Relaxed structures: Pnnm NiSb2(101) on Fd-3m Ge(100)

2 cells of NiSb2(101) on 5 of Ge(100), with [11-1] along [01-3]; the film is strained by +0.5% and −1.9% in the plane and +0.6% along its normal. The learned potential PET-MAD placed the film on the substrate, for up to three pairs of terminations. DFT then relaxed up to 6 Å on each side of the interface, with the rest of the substrate held and the rest of the film rigid, and the same atoms of each slab alone.

The interface (80 Ge, 10 H, 16 Ni and 32 Sb atoms), relaxed in r2SCAN+rVV10:
138
Lattice="4.0008 8.0016 0 -8.0016 4.0008 0 0 0 48" pbc="T T F"
H -2.807 2.016 6.811
H -1.188 2.007 6.816
H -6.807 6.016 6.811
H -5.189 6.008 6.816
H -2.807 6.016 6.811
H -1.188 6.008 6.816
H 1.194 6.016 6.811
H 2.812 6.008 6.816
H -2.807 10.017 6.811
H -1.188 10.009 6.816
Ge -3.996 2.009 7.755
Ge 0.005 2.009 7.755
Ge -3.996 6.01 7.755
Ge 0.005 6.01 7.755
Ge -3.996 10.011 7.755
Ge 0.003 0.008 9.133
Ge -3.997 4.009 9.133
Ge 0.003 4.009 9.133
Ge -3.997 8.01 9.133
Ge 0.003 8.01 9.133
Ge -5.998 4.005 10.542
Ge -1.997 4.005 10.542
Ge 2.004 4.005 10.542
Ge -1.997 8.006 10.542
Ge 2.004 8.006 10.542
Ge -1.999 2.005 11.963
Ge -6 6.005 11.963
Ge -1.999 6.005 11.963
Ge 2.001 6.005 11.963
Ge -2 10.006 11.963
Ge -4.001 2 13.38
Ge 0 2 13.38
Ge -4.001 6.001 13.38
Ge 0 6.001 13.38
Ge -4.001 10.002 13.38
Ge 0 0 14.794
Ge -4.001 4.001 14.794
Ge 0 4.001 14.794
Ge -4.001 8.002 14.794
Ge 0 8.002 14.794
Ge -6.001 4.001 16.209
Ge -2 4.001 16.209
Ge 2 4.001 16.209
Ge -2 8.002 16.209
Ge 2 8.002 16.209
Ge -2 2 17.623
Ge -6.001 6.001 17.623
Ge -2 6.001 17.623
Ge 2 6.001 17.623
Ge -2 10.002 17.623
Ge -4.001 2 19.038
Ge 0 2 19.038
Ge -4.001 6.001 19.038
Ge 0 6.001 19.038
Ge -4.001 10.002 19.038
Ge 0 0 20.452
Ge -4.001 4.001 20.452
Ge 0 4.001 20.452
Ge -4.001 8.002 20.452
Ge 0 8.002 20.452
Ge -6.001 4.001 21.866
Ge -2 4.001 21.866
Ge 2 4.001 21.866
Ge -2 8.002 21.866
Ge 2 8.002 21.866
Ge -2 2 23.281
Ge -6.001 6.001 23.281
Ge -2 6.001 23.281
Ge 2 6.001 23.281
Ge -2 10.002 23.281
Ge -3.99 5.941 24.643
Ge -0.028 2.081 24.694
Ge 0.017 6.033 24.702
Ge -4.026 9.946 24.686
Ge 0.024 9.97 24.76
Ge 3.881 8.019 25.974
Ge -3.957 4.018 26.141
Ge -4.046 7.879 26.063
Ge 0 4.09 26.169
Ge 0.119 7.957 26.226
Ge -6.118 4.108 27.283
Ge -2.002 7.93 27.431
Ge -6.002 7.898 27.631
Ge -1.997 4.159 27.652
Ge 2.123 7.911 27.779
Ge -2.442 10.051 28.477
Ge -6.888 5.796 28.922
Ge -1.485 2.163 29.006
Ge -4.912 9.761 28.967
Ge -2.139 6.189 29.153
Sb 0.69 4.829 30.514
Sb -4.634 6.437 30.513
Sb -5.173 2.87 30.634
Sb 0.972 8.213 30.609
Ni -2.697 2.577 31.219
Ni -6.595 4.871 31.207
Ni -0.88 6.657 31.212
Ni -4.847 8.855 31.232
Sb 3.407 7.295 31.852
Sb -2.368 8.643 31.937
Sb -0.269 2.605 31.996
Sb -2.613 5.017 32.003
Sb -5.841 4.989 33.649
Sb 0.103 6.98 33.594
Sb -5.617 8.417 33.625
Sb -3.574 2.333 33.662
Ni 2.556 6.859 34.32
Ni 0.553 2.835 34.401
Ni -3.436 4.799 34.399
Ni -1.483 8.82 34.368
Sb -1 4.735 35.049
Sb -3.367 7.277 35.048
Sb -3.003 10.754 35.034
Sb -1.318 1.277 35.068
Sb 1.431 3.036 36.76
Sb -4.27 4.469 36.763
Sb 1.732 6.47 36.763
Sb -0.569 9.037 36.76
Ni -0.122 4.919 37.468
Ni -4.158 6.908 37.465
Ni 1.843 8.908 37.465
Ni -2.123 10.921 37.468
Sb 0.272 0.773 38.085
Sb -1.985 3.353 38.088
Sb -1.728 6.774 38.085
Sb -3.985 9.355 38.088
Sb -5.253 2.998 39.962
Sb 0.748 4.999 39.962
Sb -4.907 6.447 39.957
Sb 1.095 8.448 39.957
Ni -2.762 2.933 40.372
Ni -6.861 4.901 40.371
Ni -0.86 6.901 40.371
Ni -4.762 8.934 40.372
Sb -0.408 2.675 41.191
Sb -2.588 5.286 41.19
Sb 3.413 7.287 41.19
Sb -2.409 8.676 41.191

The strained slab of Pnnm NiSb2(101) alone (16 Ni and 32 Sb atoms), relaxed in r2SCAN+rVV10:
48
Lattice="4.0008 8.0016 0 -8.0016 4.0008 0 0 0 24" pbc="T T F"
Sb -5.296 3.261 6.791
Sb 0.706 5.261 6.791
Sb -5.051 6.676 6.792
Sb 0.951 8.677 6.792
Ni -2.903 3.012 7.564
Ni -6.816 5.042 7.565
Ni -0.814 7.043 7.565
Ni -4.904 9.013 7.564
Sb -0.414 2.92 7.95
Sb -2.751 5.475 7.951
Sb 3.251 7.475 7.951
Sb -2.415 8.921 7.95
Sb -3.651 2.436 9.803
Sb -5.873 5.029 9.805
Sb 0.128 7.029 9.805
Sb -5.652 8.437 9.803
Ni 0.499 2.864 10.445
Ni -3.449 4.881 10.446
Ni 2.552 6.882 10.447
Ni -1.501 8.865 10.445
Sb -1.367 1.313 11.137
Sb -1.027 4.761 11.139
Sb -3.367 7.314 11.137
Sb -3.027 10.762 11.139
Sb 1.402 3.077 12.847
Sb -0.598 9.078 12.847
Sb -4.299 4.511 12.85
Sb 1.702 6.511 12.85
Ni -0.151 4.961 13.554
Ni -4.187 6.949 13.552
Ni 1.814 8.949 13.552
Ni -2.152 10.962 13.554
Sb 0.243 0.814 14.172
Sb -2.014 3.395 14.175
Sb -1.757 6.816 14.172
Sb -4.014 9.396 14.175
Sb -5.282 3.04 16.049
Sb 0.719 5.04 16.049
Sb -4.936 6.489 16.044
Sb 1.065 8.489 16.044
Ni -2.791 2.974 16.459
Ni -6.89 4.942 16.458
Ni -0.889 6.943 16.458
Ni -4.791 8.976 16.459
Sb -0.438 2.717 17.277
Sb -2.617 5.328 17.277
Sb 3.384 7.328 17.277
Sb -2.438 8.718 17.277
